Relaxed structures: Cr(110) on C-ended WC(0001) (tungsten carbide structure)

The metal film is strained to fit the substrate, and the learned potential PET-MAD placed it. DFT then relaxed the substrate's upper half and the film's two nearest planes, with the rest of the film rigid.

The substrate's slab alone (30 C and 30 W atoms), relaxed in r2SCAN+rVV10:
60
Lattice="0 5.0345 0 -14.5335 0 0 0 0 25.3641" pbc="T T F"
W -13.08 2.517 5.5
W -10.174 2.517 5.5
W -7.267 2.517 5.5
W -4.36 2.517 5.5
W -1.454 2.517 5.5
W -11.627 5.034 5.5
W -8.72 5.034 5.5
W -5.814 5.034 5.5
W -2.907 5.034 5.5
W 0 5.034 5.5
C -11.627 1.678 6.859
C -8.72 1.678 6.859
C -5.814 1.678 6.859
C -2.907 1.678 6.859
C 0 1.678 6.859
C -13.08 4.195 6.859
C -10.174 4.195 6.859
C -7.267 4.195 6.859
C -4.36 4.195 6.859
C -1.454 4.195 6.859
W -11.627 0 8.296
W -8.72 0 8.296
W -5.813 0 8.296
W -2.907 0 8.296
W 0 0 8.296
W -13.08 2.517 8.296
W -10.173 2.517 8.296
W -7.267 2.517 8.296
W -4.36 2.517 8.296
W -1.453 2.517 8.296
C -11.627 1.678 9.665
C -8.72 1.678 9.665
C -5.814 1.678 9.665
C -2.907 1.678 9.665
C 0 1.678 9.665
C -13.08 4.196 9.665
C -10.174 4.196 9.665
C -7.267 4.196 9.665
C -4.36 4.196 9.665
C -1.454 4.196 9.665
W -13.081 2.517 11.188
W -10.174 2.517 11.188
W -7.267 2.517 11.188
W -4.36 2.517 11.188
W -1.454 2.517 11.188
W -11.627 5.034 11.188
W -8.721 5.034 11.188
W -5.814 5.034 11.188
W -2.907 5.034 11.188
W 0 5.034 11.188
C -11.628 1.673 12.275
C -8.721 1.673 12.275
C -5.815 1.673 12.275
C -2.908 1.673 12.275
C -0.001 1.673 12.275
C -13.081 4.191 12.275
C -10.175 4.191 12.275
C -7.268 4.191 12.275
C -4.361 4.191 12.275
C -1.455 4.191 12.275

The strained film alone (48 Cr atoms), relaxed in r2SCAN+rVV10:
48
Lattice="0 5.0345 0 -14.5335 0 0 0 0 25.3641" pbc="T T F"
Cr -10.843 0.738 14.575
Cr -3.576 0.738 14.574
Cr -13.265 1.577 14.575
Cr -5.999 1.577 14.575
Cr -8.421 2.416 14.574
Cr -1.154 2.416 14.574
Cr -10.843 3.255 14.574
Cr -3.576 3.255 14.574
Cr -13.265 4.095 14.574
Cr -5.999 4.095 14.574
Cr -8.421 4.934 14.574
Cr -1.154 4.934 14.574
Cr -14.477 0.738 16.665
Cr -7.21 0.738 16.665
Cr -9.632 1.577 16.664
Cr -2.365 1.577 16.664
Cr -12.054 2.416 16.665
Cr -4.788 2.416 16.665
Cr -14.477 3.255 16.664
Cr -7.21 3.255 16.664
Cr -9.632 4.095 16.665
Cr -2.365 4.095 16.665
Cr -12.054 4.934 16.664
Cr -4.788 4.934 16.664
Cr -10.843 0.738 18.757
Cr -3.577 0.738 18.757
Cr -13.265 1.577 18.757
Cr -5.999 1.577 18.757
Cr -8.421 2.416 18.757
Cr -1.154 2.416 18.757
Cr -10.843 3.255 18.757
Cr -3.577 3.255 18.757
Cr -13.265 4.094 18.757
Cr -5.999 4.094 18.757
Cr -8.421 4.934 18.757
Cr -1.154 4.934 18.757
Cr -14.477 0.738 20.84
Cr -7.21 0.738 20.84
Cr -9.632 1.577 20.84
Cr -2.365 1.577 20.84
Cr -12.054 2.416 20.84
Cr -4.788 2.416 20.84
Cr -14.477 3.255 20.84
Cr -7.21 3.255 20.84
Cr -9.632 4.094 20.84
Cr -2.365 4.094 20.84
Cr -12.054 4.934 20.84
Cr -4.788 4.934 20.84
